Relaxed surfaces of S3SbBi (R3m)

Miller indices refer to the conventional cell with roughly a = 4.0 Å, c = 27.6 Å. A slab's termination, or an adsorbate's site, needn't be the most stable one. Unless it was free, the lattice is the bulk crystal's, which may come from another functional.

A (0001) slab (2 Bi, 6 S and 2 Sb atoms), relaxed in r2SCAN+rVV10 with the first 4 atoms held:
10
Lattice="3.9544 0 0 -1.9772 3.4246 0 0 0 30.3273" pbc="T T F"
Sb 0 0 12.381
S 1.977 1.142 13.766
S 0 2.283 16.562
Bi 0 0 18.035
S 0 0 7.234
Bi 1.977 1.142 8.704
S 0 2.283 10.595
S 1.977 1.142 19.922
Sb 0 2.283 21.711
S 0 0 23.098

A (11-20) slab (6 Bi, 18 S and 6 Sb atoms), relaxed in r2SCAN+rVV10 with the first 10 atoms held:
30
Lattice="6.8492 0 0 2.2831 9.3316 0 0 0 24.3459" pbc="T T F"
Sb 4.566 1.77 11.184
S 2.283 3.156 11.184
S 6.849 5.951 11.184
Bi 4.566 7.425 11.184
S 2.283 9.311 11.184
Sb 1.142 1.77 13.162
S 5.708 3.156 13.162
S 3.425 5.951 13.162
Bi 7.991 7.425 13.162
S 5.708 9.311 13.162
S 6.901 6.109 7.097
Bi 4.722 7.402 7.11
Sb 4.219 1.834 7.229
S 2.157 3.09 7.243
S 9.117 9.328 7.257
S 5.66 9.281 8.784
Sb 0.894 1.651 8.907
S 5.501 3.084 8.969
S 3.562 6.041 8.974
Bi 8.084 7.456 8.977
Sb 4.318 1.651 15.439
S 2.077 3.084 15.377
S 6.987 6.041 15.372
Bi 4.66 7.456 15.369
S 9.084 9.281 15.562
Sb 0.795 1.834 17.117
S 5.582 3.09 17.103
S 5.693 9.328 17.089
S 3.476 6.109 17.249
Bi 8.147 7.402 17.236

A (0 1 -1 11) slab (6 Bi, 18 S and 6 Sb atoms), relaxed in r2SCAN+rVV10 with the first 12 atoms held:
30
Lattice="3.9544 0 0 1.9772 15.6446 0 0 0 27.1956" pbc="T T F"
S 1.977 13.697 11.315
S 1.977 8.365 11.795
Bi 3.954 15.492 11.817
S 3.954 1.889 12.65
Sb 1.977 3.873 13.407
S 3.954 10.948 13.358
S 3.954 5.616 13.838
Bi 1.977 12.744 13.86
S 3.954 14.785 14.693
Sb 3.954 1.125 15.449
S 1.977 8.2 15.401
S 1.977 2.867 15.88
S 3.954 3.605 7.304
Bi 1.977 5.463 7.9
S 3.954 7.323 8.672
S 1.977 0.706 9.214
Sb 1.977 9.61 9.533
Bi 3.954 2.491 9.677
S 3.954 11.079 10.055
S 1.977 4.638 10.405
Sb 3.954 6.669 11.211
Bi 3.954 9.966 15.967
S 1.977 12.026 16.94
S 3.954 5.445 17.38
Sb 3.954 14.177 17.632
Bi 1.977 7.038 17.822
S 3.954 0.268 17.997
S 3.954 9.469 18.746
Sb 1.977 11.246 19.334
S 3.954 13.143 19.863

A (01-18) slab (6 Bi, 18 S and 6 Sb atoms), relaxed in r2SCAN+rVV10 with the first 10 atoms held:
30
Lattice="3.9544 0 0 0 13.0566 0 0 0 28.0057" pbc="T T F"
S 0 12.52 12.125
Bi 1.977 1.315 12.34
S 0 3.461 12.843
Sb 1.977 5.539 13.28
S 0 7.328 13.433
S 1.977 10.124 14.573
Bi 0 11.976 14.787
S 1.977 1.066 15.291
Sb 0 3.144 15.728
S 1.977 4.932 15.881
S 0 4.316 7.283
Bi 1.977 6.217 7.514
S 0 8.24 7.954
Sb 1.977 10.733 8.247
S 0 12.251 8.633
S 1.977 1.861 9.638
Bi 0 3.673 9.856
S 1.977 5.946 10.11
Sb 0 8.099 10.487
S 1.977 9.89 10.629
S 0 7.639 17.257
Bi 1.977 9.496 17.372
S 0 11.702 17.955
Sb 1.977 0.899 18.257
S 0 2.654 18.374
S 1.977 5.301 19.561
Bi 0 6.94 19.809
S 1.977 9.508 20.145
Sb 0 11.38 20.441
S 1.977 0.257 20.644
